Relaxed point defects in RbSn3As3 (Pnma)

Each is one defect in a periodic cell, named by the atoms that it adds and removes. Nearby atoms may have rearranged, and its site needn't be the most stable one. Unless it was free, the lattice is the bulk crystal's, which may come from another functional.

One Sn vacancy (As36Rb12Sn35, charge +2), relaxed in r2SCAN+rVV10:
83
Lattice="10.4027 0 0 0 12.3266 0 0 0 19.6169" pbc="T T T"
Rb 2.152 1.028 0.773
Rb 2.229 5.148 0.817
Rb 2.237 9.233 0.815
As 6.361 1.02 1.35
As 6.428 5.125 1.367
As 6.429 9.241 1.371
Sn 4.938 3.095 2.425
As 10.132 3.099 2.369
Sn 4.973 7.176 2.422
As 10.134 7.195 2.374
Sn 4.941 11.258 2.427
As 10.13 11.289 2.37
Sn 8.533 1.028 2.876
Sn 8.523 5.145 2.921
Sn 8.523 9.233 2.926
As 2.74 1.035 4.246
As 2.737 5.14 4.271
As 2.738 9.25 4.268
Sn 1.057 3.078 4.695
Sn 1.061 7.19 4.693
Sn 1.06 11.306 4.69
Sn 6.276 3.089 5.036
Sn 6.279 11.299 5.036
Sn 6.273 7.193 5.054
As 7.957 1.034 5.438
As 7.956 5.141 5.479
As 7.956 9.251 5.484
Sn 3.343 1.027 6.797
Sn 3.334 5.131 6.823
Sn 3.335 9.254 6.821
As 4.95 3.084 7.347
Sn 10.188 3.06 7.339
As 4.953 11.309 7.346
Sn 10.19 11.3 7.333
As 4.93 7.199 7.368
Sn 10.226 7.179 7.352
As 1.256 1.022 8.365
As 1.251 5.116 8.397
As 1.251 9.256 8.396
Rb 7.438 1.028 9.045
Rb 7.468 5.167 8.976
Rb 7.486 9.226 8.992
Rb 3.154 3.033 10.439
Rb 3.147 11.334 10.451
Rb 3.007 7.188 10.551
As 9.224 3.183 11.31
As 9.193 11.227 11.348
As 9.716 7.212 11.548
As 5.431 1.023 12.165
As 5.617 5.187 12.161
As 5.617 9.178 12.166
Sn 0.273 1.033 12.251
Sn 7.015 2.988 12.765
Sn 7.276 7.176 12.803
Sn 6.993 11.378 12.803
Sn 0.117 4.915 12.857
Sn 0.077 9.484 12.9
As 2.296 3.341 13.732
As 2.266 11.018 13.742
As 2.508 7.165 14.04
Sn 4.163 5.148 14.433
Sn 4.16 9.199 14.422
Sn 9.266 1.021 14.865
Sn 9.077 5.062 15.279
Sn 9.043 9.293 15.315
As 7.48 2.949 15.382
As 7.47 11.409 15.427
As 7.456 7.155 15.45
Sn 1.857 3.069 16.347
Sn 1.839 11.297 16.363
Sn 1.879 7.177 16.591
As 0.324 1.025 17.065
Sn 5.398 5.126 17.128
Sn 5.395 9.286 17.126
As 0.368 5.084 17.296
As 0.36 9.262 17.303
Sn 5.475 1.039 17.751
As 3.815 3.121 18.063
As 3.951 7.192 18.147
As 3.805 11.274 18.061
Rb 8.331 3.098 18.884
Rb 8.216 7.185 18.893
Rb 8.332 11.278 18.905

One Sn vacancy (As36Rb12Sn35, charge -2), relaxed in r2SCAN+rVV10:
83
Lattice="10.4027 0 0 0 12.3266 0 0 0 19.6169" pbc="T T T"
Rb 2.191 1.032 0.734
Rb 2.2 5.134 0.741
Rb 2.196 9.243 0.736
As 6.471 1.014 1.407
As 6.474 5.123 1.411
As 6.474 9.237 1.413
Sn 4.986 3.061 2.426
As 10.129 3.087 2.414
Sn 4.989 7.172 2.43
As 10.129 7.194 2.414
Sn 4.983 11.281 2.427
As 10.13 11.3 2.412
Sn 8.537 1.025 2.98
Sn 8.536 5.134 2.989
Sn 8.536 9.246 2.99
As 2.741 1.033 4.272
As 2.748 5.138 4.262
As 2.748 9.254 4.264
Sn 1.056 3.083 4.741
Sn 1.071 7.189 4.728
Sn 1.056 11.299 4.74
Sn 6.27 3.083 5.088
Sn 6.273 7.191 5.092
Sn 6.271 11.304 5.089
As 7.956 1.036 5.547
As 7.953 5.142 5.555
As 7.952 9.253 5.555
Sn 3.326 1.028 6.833
Sn 3.332 5.135 6.826
Sn 3.333 9.24 6.827
As 4.923 3.085 7.4
Sn 10.174 3.059 7.426
As 4.93 7.19 7.404
Sn 10.18 7.17 7.393
As 4.919 11.303 7.398
Sn 10.17 11.276 7.421
As 1.26 1.012 8.412
As 1.272 5.125 8.408
As 1.27 9.231 8.408
Rb 7.389 1.033 9.098
Rb 7.406 5.096 9.122
Rb 7.377 9.273 9.115
Rb 2.808 3.033 10.743
Rb 2.952 7.179 10.688
Rb 2.846 11.332 10.734
As 9.278 2.983 11.223
As 9.095 7.204 11.208
As 9.204 11.407 11.224
As 5.461 1.021 12.21
Sn 0.126 5.127 12.203
As 5.466 5.079 12.217
Sn 0.121 9.302 12.186
As 5.432 9.267 12.226
Sn 7.169 3.045 12.698
Sn 7.124 11.308 12.721
Sn 7.01 7.186 12.755
As 2.421 3.056 14.148
As 2.456 7.178 14.106
As 2.408 11.314 14.141
Sn 4.135 1.021 14.53
Sn 4.127 5.095 14.526
Sn 4.105 9.261 14.534
Sn 9.652 1.012 14.562
Sn 9.303 5.103 14.87
Sn 9.308 9.268 14.864
As 7.745 2.975 15.26
As 7.64 7.185 15.306
As 7.731 11.379 15.273
Sn 1.843 3.042 16.707
Sn 1.867 7.18 16.657
Sn 1.84 11.337 16.706
Sn 5.445 1.037 17.144
Sn 5.448 5.141 17.131
Sn 5.439 9.266 17.137
As 0.258 5.129 17.203
As 0.262 9.228 17.194
As 0.235 1.02 17.26
As 3.985 3.095 18.201
As 3.97 7.194 18.192
As 3.973 11.304 18.207
Rb 8.191 3.066 18.733
Rb 8.199 11.302 18.736
Rb 8.184 7.188 18.77

One Sn vacancy (As36Rb12Sn35, charge -4), relaxed in r2SCAN+rVV10:
83
Lattice="10.4027 0 0 0 12.3266 0 0 0 19.6169" pbc="T T T"
Rb 2.174 1.029 0.823
Rb 2.253 5.107 0.907
Rb 2.267 9.268 0.914
As 6.462 1.019 1.472
As 6.443 5.12 1.451
As 6.454 9.233 1.456
As 10.181 7.203 2.434
As 10.182 3.099 2.48
Sn 4.999 7.169 2.521
As 10.189 11.294 2.493
Sn 4.981 3.039 2.563
Sn 4.987 11.302 2.557
Sn 8.588 1.026 2.994
Sn 8.568 5.133 2.965
Sn 8.567 9.262 2.983
As 2.895 1.048 4.17
As 2.775 5.135 4.36
As 2.77 9.283 4.366
Sn 1.244 2.94 4.815
Sn 1.12 7.199 4.775
Sn 1.259 11.465 4.829
Sn 6.304 7.189 5.144
Sn 6.234 3.071 5.219
Sn 6.225 11.322 5.222
As 7.96 1.035 5.529
As 7.989 5.135 5.504
As 7.978 9.264 5.523
Sn 3.434 5.03 6.906
Sn 3.441 9.356 6.909
As 4.869 2.96 7.435
Sn 10.168 3.068 7.394
As 4.904 7.193 7.418
Sn 10.218 7.174 7.398
Sn 10.17 11.265 7.393
As 4.822 11.467 7.417
As 1.278 5.12 8.416
As 1.287 9.231 8.415
As 1.04 1.008 8.626
Rb 7.363 1.028 8.891
Rb 7.312 5.18 8.851
Rb 7.289 9.241 8.86
Rb 3.164 3.053 10.388
Rb 3.152 11.312 10.398
Rb 3.011 7.184 10.556
As 8.967 3.204 11.064
As 8.978 11.208 11.085
As 9.087 7.209 11.18
Sn 0.221 1.049 11.314
As 5.458 1.02 12.231
Sn 0.162 5.129 12.151
As 5.461 5.125 12.24
As 5.453 9.248 12.246
Sn 0.173 9.293 12.166
Sn 7.062 3.064 12.81
Sn 7.049 7.191 12.795
Sn 7.056 11.308 12.819
As 2.41 3.071 14.052
As 2.415 7.185 14.081
As 2.387 11.304 14.051
Sn 4.087 1.022 14.52
Sn 4.094 5.123 14.533
Sn 4.082 9.259 14.536
Sn 9.516 1.02 14.716
Sn 9.314 5.119 14.864
Sn 9.312 9.26 14.869
As 7.692 3.036 15.348
As 7.647 7.183 15.353
As 7.686 11.332 15.357
Sn 1.834 3.06 16.635
Sn 1.832 7.186 16.647
Sn 1.826 11.325 16.641
As 0.233 1.028 17.239
Sn 5.398 1.037 17.167
As 0.243 5.123 17.196
Sn 5.404 5.15 17.173
As 0.243 9.242 17.198
Sn 5.396 9.263 17.181
As 3.921 3.092 18.188
As 3.902 7.195 18.208
As 3.913 11.307 18.196
Rb 8.194 3.074 18.898
Rb 8.194 7.187 18.902
Rb 8.197 11.304 18.907

One Sn vacancy (As36Rb12Sn35, charge +1, atomic moments summing to 0.5 μB), relaxed in r2SCAN+rVV10:
83
Lattice="10.4027 0 0 0 12.3266 0 0 0 19.6169" pbc="T T T"
Rb 2.154 1.032 0.763
Rb 2.232 5.142 0.792
Rb 2.225 9.216 0.795
As 6.377 1.012 1.356
As 6.438 5.127 1.374
As 6.439 9.237 1.383
Sn 4.95 3.089 2.423
As 10.134 3.098 2.378
Sn 4.98 7.175 2.427
As 10.135 7.193 2.383
Sn 4.946 11.253 2.437
As 10.133 11.288 2.375
Sn 8.535 1.025 2.888
Sn 8.526 5.144 2.932
Sn 8.527 9.233 2.941
As 2.75 1.034 4.245
As 2.745 5.141 4.269
As 2.746 9.249 4.262
Sn 1.066 3.077 4.701
Sn 1.067 7.19 4.701
Sn 1.069 11.305 4.693
Sn 6.283 3.086 5.042
Sn 6.29 11.297 5.048
Sn 6.281 7.193 5.063
As 7.967 1.035 5.455
As 7.961 5.139 5.493
As 7.966 9.248 5.502
Sn 3.351 1.025 6.801
Sn 3.343 5.128 6.824
Sn 3.342 9.253 6.819
Sn 10.19 11.296 7.338
As 4.959 3.082 7.354
Sn 10.196 3.054 7.35
As 4.935 7.197 7.374
Sn 10.226 7.174 7.365
As 4.957 11.306 7.355
As 1.269 1.013 8.367
As 1.264 5.112 8.398
As 1.259 9.255 8.388
Rb 7.479 5.155 9.022
Rb 7.483 9.218 9.042
Rb 7.445 1.016 9.079
Rb 3.13 3.018 10.486
Rb 3.104 11.312 10.534
Rb 2.958 7.194 10.591
As 9.214 3.131 11.314
As 9.189 11.22 11.337
As 9.52 7.15 11.451
As 5.418 1.014 12.177
As 5.564 5.164 12.169
As 5.569 9.19 12.179
Sn 0.256 1 12.272
Sn 0.289 9.405 12.687
Sn 6.999 2.982 12.762
Sn 0.094 4.949 12.786
Sn 7.208 7.167 12.799
Sn 7 11.367 12.789
As 2.269 3.317 13.758
As 2.413 11.261 13.899
As 2.45 7.213 14.032
Sn 4.097 5.158 14.415
Sn 4.12 9.266 14.439
Sn 9.269 1.008 14.881
Sn 9.18 9.293 15.126
Sn 9.078 5.079 15.229
As 7.487 2.955 15.373
As 7.504 7.204 15.427
As 7.524 11.351 15.395
Sn 1.83 3.066 16.371
Sn 1.875 11.339 16.453
Sn 1.854 7.198 16.593
As 0.296 1.036 17.116
Sn 5.39 5.136 17.073
Sn 5.401 9.274 17.111
As 0.342 5.098 17.28
As 0.338 9.278 17.269
Sn 5.467 1.029 17.745
As 3.824 3.122 18.051
As 3.942 7.185 18.131
As 3.846 11.259 18.15
Rb 8.198 7.192 18.848
Rb 8.305 3.11 18.857
Rb 8.308 11.257 18.863

One Sn vacancy (As36Rb12Sn35, charge -1, atomic moments summing to 0.5 μB), relaxed in r2SCAN+rVV10:
83
Lattice="10.4027 0 0 0 12.3266 0 0 0 19.6169" pbc="T T T"
Rb 2.196 1.028 0.744
Rb 2.215 5.141 0.761
Rb 2.213 9.236 0.757
As 6.463 1.016 1.407
As 6.467 5.122 1.411
As 6.46 9.238 1.412
Sn 4.986 3.062 2.434
As 10.13 3.088 2.411
Sn 4.991 7.169 2.44
As 10.128 7.195 2.41
Sn 4.982 11.286 2.44
As 10.129 11.299 2.408
Sn 8.536 1.025 2.974
Sn 8.536 5.135 2.982
Sn 8.533 9.244 2.981
As 2.743 1.033 4.275
As 2.748 5.14 4.272
As 2.75 9.252 4.27
Sn 1.06 3.083 4.732
Sn 1.069 7.191 4.724
Sn 1.063 11.299 4.727
Sn 6.271 3.082 5.092
Sn 6.278 7.19 5.095
Sn 6.274 11.304 5.094
As 7.958 1.036 5.54
As 7.956 5.141 5.546
As 7.957 9.253 5.545
Sn 3.328 1.028 6.836
Sn 3.333 5.135 6.834
Sn 3.335 9.243 6.832
As 4.924 3.085 7.405
Sn 10.182 3.062 7.4
As 4.93 7.193 7.404
Sn 10.179 7.174 7.38
As 4.921 11.307 7.403
Sn 10.178 11.28 7.39
As 1.254 1.012 8.404
As 1.262 5.127 8.404
As 1.262 9.234 8.4
Rb 7.396 1.03 9.069
Rb 7.407 5.114 9.077
Rb 7.39 9.278 9.077
Rb 2.959 7.18 10.648
Rb 2.837 3.036 10.701
Rb 2.867 11.322 10.696
As 9.236 3.01 11.241
As 9.121 7.21 11.23
As 9.199 11.397 11.268
As 5.46 1.014 12.218
Sn 0.158 5.119 12.238
As 5.472 5.091 12.202
Sn 0.166 9.301 12.24
As 5.448 9.254 12.213
Sn 7.131 3.049 12.738
Sn 7.028 7.181 12.775
Sn 7.098 11.296 12.759
As 2.405 3.059 14.127
As 2.446 7.185 14.082
As 2.394 11.318 14.12
Sn 4.119 1.026 14.527
Sn 4.11 5.097 14.499
Sn 4.094 9.269 14.509
Sn 9.596 0.999 14.6
Sn 9.303 5.109 14.89
Sn 9.299 9.255 14.892
As 7.744 2.98 15.289
As 7.63 7.176 15.332
As 7.725 11.367 15.311
Sn 1.878 7.183 16.643
Sn 1.845 3.046 16.691
Sn 1.842 11.328 16.691
Sn 5.435 5.127 17.108
Sn 5.435 9.274 17.114
As 0.233 1.02 17.223
Sn 5.435 1.034 17.153
As 0.271 5.135 17.205
As 0.27 9.225 17.203
As 3.976 3.093 18.196
As 3.989 7.195 18.172
As 3.969 11.299 18.196
Rb 8.198 3.068 18.766
Rb 8.177 7.186 18.795
Rb 8.206 11.302 18.778

One Sn vacancy (As36Rb12Sn35, charge -3, atomic moments summing to 0.5 μB), relaxed in r2SCAN+rVV10:
83
Lattice="10.4027 0 0 0 12.3266 0 0 0 19.6169" pbc="T T T"
Rb 2.189 1.027 0.835
Rb 2.253 5.116 0.874
Rb 2.261 9.255 0.878
As 6.471 1.019 1.455
As 6.443 5.109 1.456
As 6.454 9.245 1.458
As 10.147 7.196 2.428
As 10.172 3.079 2.473
Sn 5.014 7.169 2.533
As 10.183 11.309 2.483
Sn 5.007 3.026 2.573
Sn 5.007 11.311 2.557
Sn 8.566 1.023 3.01
Sn 8.556 5.117 2.993
Sn 8.56 9.266 3
As 2.953 1.047 4.305
As 2.777 5.154 4.328
As 2.77 9.263 4.336
Sn 1.239 2.98 4.778
Sn 1.099 7.202 4.76
Sn 1.242 11.428 4.794
Sn 6.233 3.069 5.226
Sn 6.311 7.192 5.157
Sn 6.219 11.317 5.22
As 7.949 1.03 5.545
As 7.986 5.127 5.536
As 7.979 9.273 5.543
Sn 3.411 5.044 6.889
Sn 3.415 9.346 6.892
As 4.801 2.939 7.4
Sn 10.21 3.054 7.384
As 4.89 7.195 7.418
Sn 10.204 7.177 7.392
Sn 10.199 11.288 7.393
As 4.759 11.491 7.377
As 1.273 5.132 8.412
As 1.277 9.229 8.411
As 1.045 1.014 8.638
Rb 7.345 1.029 8.909
Rb 7.291 5.157 8.875
Rb 7.266 9.257 8.88
Rb 3.15 3.067 10.425
Rb 3.142 11.305 10.426
Rb 3.002 7.188 10.575
As 8.989 3.192 11.071
As 8.996 11.212 11.085
As 9.099 7.205 11.177
Sn 0.229 1.047 11.392
As 5.468 1.02 12.232
Sn 0.17 5.131 12.166
As 5.466 5.131 12.23
As 5.457 9.243 12.236
Sn 0.179 9.288 12.175
Sn 7.065 3.072 12.804
Sn 7.058 7.191 12.788
Sn 7.06 11.301 12.811
As 2.416 3.075 14.058
As 2.422 7.188 14.085
As 2.393 11.302 14.055
Sn 4.09 1.023 14.518
Sn 4.102 5.125 14.525
Sn 4.09 9.26 14.529
Sn 9.517 1.022 14.717
Sn 9.315 5.118 14.866
Sn 9.317 9.26 14.869
As 7.696 3.03 15.339
As 7.651 7.184 15.344
As 7.694 11.337 15.345
Sn 1.842 3.055 16.639
Sn 1.833 11.327 16.642
Sn 1.844 7.19 16.652
As 0.236 1.027 17.233
Sn 5.401 1.036 17.16
As 0.256 5.123 17.191
Sn 5.41 5.148 17.163
As 0.251 9.244 17.197
Sn 5.401 9.264 17.172
As 3.931 3.089 18.19
As 3.92 7.194 18.207
As 3.921 11.307 18.196
Rb 8.189 3.075 18.864
Rb 8.179 7.188 18.878
Rb 8.195 11.304 18.87

One As vacancy (As35Rb12Sn36, charge +1), relaxed in r2SCAN+rVV10:
83
Lattice="10.4027 0 0 0 12.3266 0 0 0 19.6169" pbc="T T T"
Rb 2.225 1.027 0.794
Rb 2.219 5.144 0.768
Rb 2.218 9.238 0.768
As 6.462 1.017 1.417
As 6.515 5.128 1.462
As 6.498 9.234 1.464
Sn 5 3.069 2.446
As 10.137 3.076 2.358
As 10.139 7.204 2.434
Sn 4.986 11.286 2.44
As 10.135 11.312 2.374
Sn 5.072 7.166 2.54
Sn 8.537 1.026 2.977
Sn 8.59 5.119 3.013
Sn 8.571 9.267 3.01
As 2.832 5.182 4.249
As 2.827 9.247 4.251
As 2.852 1.048 4.364
Sn 1.171 3.102 4.599
Sn 1.165 11.313 4.621
Sn 1.125 7.206 4.712
Sn 6.228 3.053 5.118
Sn 6.176 11.363 5.135
Sn 6.4 7.175 5.234
As 7.927 1.025 5.529
As 8.05 5.011 5.602
As 7.989 9.352 5.598
Sn 3.359 5.124 6.827
Sn 3.373 9.292 6.819
Sn 2.993 1.092 7.07
Sn 10.137 3.167 7.124
Sn 10.043 11.066 7.106
Sn 10.15 7.176 7.323
As 4.885 3.044 7.422
As 4.851 11.398 7.432
As 4.919 7.204 7.46
As 1.199 5.07 8.321
As 1.226 9.263 8.313
Rb 7.433 1.031 9.013
Rb 7.34 5.131 9.084
Rb 7.293 9.258 9.107
Rb 2.962 3.05 10.578
Rb 2.929 7.18 10.593
Rb 2.942 11.328 10.573
As 9.149 3.087 11.215
As 9.146 7.195 11.207
As 9.15 11.299 11.214
As 5.464 1.018 12.206
As 5.453 5.128 12.215
As 5.451 9.234 12.219
Sn 0.199 1.038 12.257
Sn 0.208 5.149 12.251
Sn 0.211 9.253 12.251
Sn 7.058 3.08 12.767
Sn 7.061 7.186 12.767
Sn 7.058 11.294 12.767
As 2.441 3.071 14.082
As 2.439 7.18 14.1
As 2.441 11.285 14.083
Sn 4.121 1.019 14.521
Sn 4.12 5.13 14.531
Sn 4.119 9.237 14.533
Sn 9.326 1.021 14.897
Sn 9.331 5.136 14.893
Sn 9.333 9.233 14.892
As 7.65 3.073 15.323
As 7.643 7.18 15.325
As 7.65 11.285 15.323
Sn 1.871 3.079 16.644
Sn 1.869 11.296 16.645
Sn 1.874 7.185 16.662
As 0.273 1.02 17.202
Sn 5.429 1.038 17.155
As 0.27 5.126 17.208
Sn 5.428 5.145 17.164
As 0.272 9.236 17.207
Sn 5.429 9.264 17.162
As 3.959 3.084 18.197
As 3.974 7.197 18.21
As 3.958 11.306 18.197
Rb 8.194 3.079 18.801
Rb 8.199 7.19 18.808
Rb 8.197 11.295 18.806

One As vacancy (As35Rb12Sn36, charge -1), relaxed in r2SCAN+rVV10:
83
Lattice="10.4027 0 0 0 12.3266 0 0 0 19.6169" pbc="T T T"
Rb 2.227 5.181 0.724
Rb 2.201 9.296 0.71
Rb 2.259 1.111 0.784
As 6.495 1.029 1.4
As 6.486 5.156 1.397
As 6.485 9.255 1.406
Sn 5.014 3.089 2.406
As 10.145 3.104 2.405
Sn 4.999 7.196 2.426
As 10.158 7.21 2.396
Sn 5.01 11.3 2.426
As 10.149 11.321 2.394
Sn 8.557 1.039 2.979
Sn 8.553 5.16 2.971
Sn 8.561 9.255 2.969
As 2.776 1.042 4.258
As 2.773 5.149 4.26
As 2.773 9.258 4.254
Sn 1.094 3.09 4.713
Sn 1.091 7.197 4.712
Sn 1.092 11.311 4.71
Sn 6.289 3.096 5.075
Sn 6.294 7.199 5.077
Sn 6.299 11.312 5.076
As 7.974 1.047 5.539
As 7.976 5.154 5.535
As 7.976 9.262 5.531
Sn 3.359 1.039 6.818
Sn 3.355 5.134 6.824
Sn 3.354 9.248 6.818
As 4.954 3.092 7.395
Sn 10.207 3.066 7.363
As 4.946 7.197 7.389
Sn 10.212 7.167 7.368
As 4.951 11.309 7.38
Sn 10.208 11.286 7.371
As 1.288 1.027 8.384
As 1.285 5.12 8.394
As 1.284 9.232 8.388
Rb 7.427 9.218 9.04
Rb 7.416 1.043 9.062
Rb 7.413 5.114 9.061
Rb 3.055 11.297 10.555
Rb 2.959 3.064 10.74
Rb 3.003 7.164 10.65
As 9.153 11.276 11.199
As 9.16 3.086 11.276
As 9.15 7.158 11.253
Sn 0.241 0.996 12.204
As 5.5 1.031 12.233
As 5.493 9.21 12.196
As 5.498 5.032 12.287
Sn 0.233 5.145 12.337
Sn 0.216 9.236 12.271
Sn 7.049 7.141 12.796
Sn 7.084 11.294 12.778
Sn 7.142 3.014 12.898
As 2.461 11.275 13.917
As 2.419 7.152 14.089
As 2.343 3.028 14.268
Sn 4.092 1.019 14.531
Sn 4.07 9.243 14.467
Sn 4.047 5.06 14.568
Sn 9.281 9.165 14.891
Sn 9.629 0.825 14.965
Sn 9.378 5.114 14.996
As 7.689 11.279 15.312
As 7.884 2.927 15.448
As 7.598 7.127 15.354
Sn 1.457 11.526 16.36
Sn 1.866 7.21 16.656
Sn 1.618 2.805 16.883
Sn 5.436 5.161 17.122
Sn 5.238 9.43 17.115
Sn 5.318 1.059 17.202
As 0.25 9.263 17.166
As 0.301 5.191 17.282
As 3.582 11.454 17.983
As 3.961 3.176 18.178
As 3.989 7.264 18.173
Rb 8.16 7.231 18.743
Rb 8.166 11.31 18.742
Rb 8.217 3.109 18.82

One As vacancy (As35Rb12Sn36, charge -3), relaxed in r2SCAN+rVV10:
83
Lattice="10.4027 0 0 0 12.3266 0 0 0 19.6169" pbc="T T T"
Rb 2.261 1.031 0.648
Rb 2.175 5.119 0.647
Rb 2.169 9.263 0.649
As 6.537 1.017 1.338
As 6.529 5.128 1.341
As 6.532 9.234 1.344
Sn 5.022 3.068 2.31
Sn 5.017 7.174 2.336
Sn 5.02 11.278 2.305
As 10.153 3.077 2.384
As 10.163 7.197 2.391
As 10.157 11.31 2.378
Sn 8.558 1.024 2.966
Sn 8.565 5.139 2.954
Sn 8.567 9.247 2.958
As 2.776 1.034 4.22
As 2.771 5.143 4.231
As 2.769 9.253 4.232
Sn 1.093 3.079 4.699
Sn 1.091 7.192 4.707
Sn 1.089 11.308 4.696
Sn 6.281 3.088 5.027
Sn 6.291 7.195 5.03
Sn 6.287 11.305 5.017
As 7.968 1.039 5.526
As 7.972 5.146 5.517
As 7.972 9.255 5.519
Sn 3.364 1.034 6.79
Sn 3.362 5.132 6.799
Sn 3.365 9.252 6.797
As 4.959 11.311 7.349
As 4.96 3.089 7.362
Sn 10.215 3.056 7.374
As 4.956 7.195 7.355
Sn 10.219 7.175 7.378
Sn 10.214 11.293 7.372
As 1.313 1.02 8.382
As 1.304 5.118 8.382
As 1.305 9.247 8.378
Rb 7.387 1.031 9.092
Rb 7.4 5.13 9.072
Rb 7.392 9.249 9.071
Rb 2.934 7.186 10.681
Rb 2.88 3.053 10.801
Rb 2.895 11.329 10.8
As 9.165 3.074 11.215
As 9.134 7.198 11.225
As 9.161 11.312 11.207
As 5.439 1.022 12.226
As 5.403 5.134 12.172
As 5.394 9.234 12.194
Sn 0.171 5.153 12.316
Sn 0.179 9.255 12.314
Sn 0.133 1.029 12.398
Sn 6.995 7.189 12.735
Sn 7.052 11.293 12.749
Sn 7.054 3.088 12.75
As 2.464 7.189 14.133
As 2.413 3.06 14.274
As 2.395 11.316 14.302
Sn 4.116 1.023 14.595
Sn 4.107 5.099 14.57
Sn 4.1 9.286 14.587
Sn 9.284 5.117 14.941
Sn 9.295 9.258 14.94
Sn 9.488 1.021 15.191
As 7.63 3.04 15.28
As 7.595 7.184 15.283
As 7.639 11.322 15.277
Sn 1.817 7.178 16.668
Sn 1.638 2.729 16.846
Sn 1.635 11.646 16.885
Sn 5.444 1.046 17.231
As 0.277 5.115 17.213
Sn 5.456 5.16 17.174
As 0.284 9.236 17.211
Sn 5.459 9.251 17.181
As 3.997 3.132 18.187
As 3.948 7.196 18.203
As 4.028 11.272 18.222
Rb 8.254 11.315 18.645
Rb 8.252 3.056 18.651
Rb 8.248 7.188 18.696

One As vacancy (As35Rb12Sn36, charge -2, atomic moments summing to 0.5 μB), relaxed in r2SCAN+rVV10:
83
Lattice="10.4027 0 0 0 12.3266 0 0 0 19.6169" pbc="T T T"
Rb 2.275 1.062 0.708
Rb 2.209 5.144 0.684
Rb 2.196 9.276 0.681
As 6.518 1.025 1.378
As 6.512 5.148 1.379
As 6.513 9.251 1.385
Sn 5.027 3.083 2.374
As 10.156 3.094 2.394
Sn 5.018 7.191 2.396
As 10.168 7.206 2.392
Sn 5.024 11.292 2.392
As 10.159 11.321 2.39
Sn 8.564 1.038 2.974
Sn 8.568 5.153 2.965
Sn 8.573 9.253 2.966
As 2.782 1.044 4.239
As 2.78 5.153 4.247
As 2.779 9.257 4.244
Sn 1.1 3.092 4.706
Sn 1.095 7.198 4.709
Sn 1.1 11.312 4.705
Sn 6.296 3.096 5.06
Sn 6.304 7.202 5.063
Sn 6.303 11.312 5.064
As 7.982 1.048 5.538
As 7.986 5.154 5.531
As 7.987 9.264 5.529
Sn 3.366 1.038 6.805
Sn 3.364 5.132 6.813
Sn 3.364 9.257 6.81
As 4.962 3.09 7.383
Sn 10.215 3.063 7.369
As 4.951 7.2 7.375
Sn 10.219 7.172 7.373
As 4.959 11.315 7.378
Sn 10.215 11.292 7.372
As 1.305 1.025 8.383
As 1.299 5.121 8.387
As 1.297 9.241 8.382
Rb 7.401 1.035 9.074
Rb 7.405 5.124 9.07
Rb 7.409 9.227 9.055
Rb 2.96 7.173 10.672
Rb 2.973 11.307 10.671
Rb 2.913 3.054 10.775
As 9.153 3.078 11.24
As 9.14 7.176 11.243
As 9.149 11.29 11.196
As 5.465 1.023 12.221
As 5.439 5.089 12.223
As 5.439 9.217 12.184
Sn 0.172 1.008 12.306
Sn 0.197 5.141 12.328
Sn 0.195 9.248 12.29
Sn 7.086 3.055 12.817
Sn 7.017 7.165 12.764
Sn 7.062 11.29 12.758
As 2.424 7.167 14.113
As 2.417 11.29 14.099
As 2.366 3.039 14.272
Sn 4.096 1.017 14.549
Sn 4.075 9.258 14.511
Sn 4.064 5.078 14.564
Sn 9.29 9.214 14.915
Sn 9.322 5.108 14.969
Sn 9.55 0.924 15.087
As 7.6 7.158 15.317
As 7.655 11.295 15.289
As 7.731 2.988 15.359
Sn 1.546 11.604 16.622
Sn 1.826 7.191 16.666
Sn 1.623 2.758 16.87
Sn 5.44 5.155 17.137
Sn 5.352 9.319 17.127
Sn 5.383 1.05 17.198
As 0.278 5.146 17.249
As 0.264 9.255 17.193
As 3.833 11.342 18.096
As 3.983 3.146 18.174
As 3.961 7.222 18.18
Rb 8.213 3.089 18.73
Rb 8.192 7.214 18.713
Rb 8.196 11.314 18.684
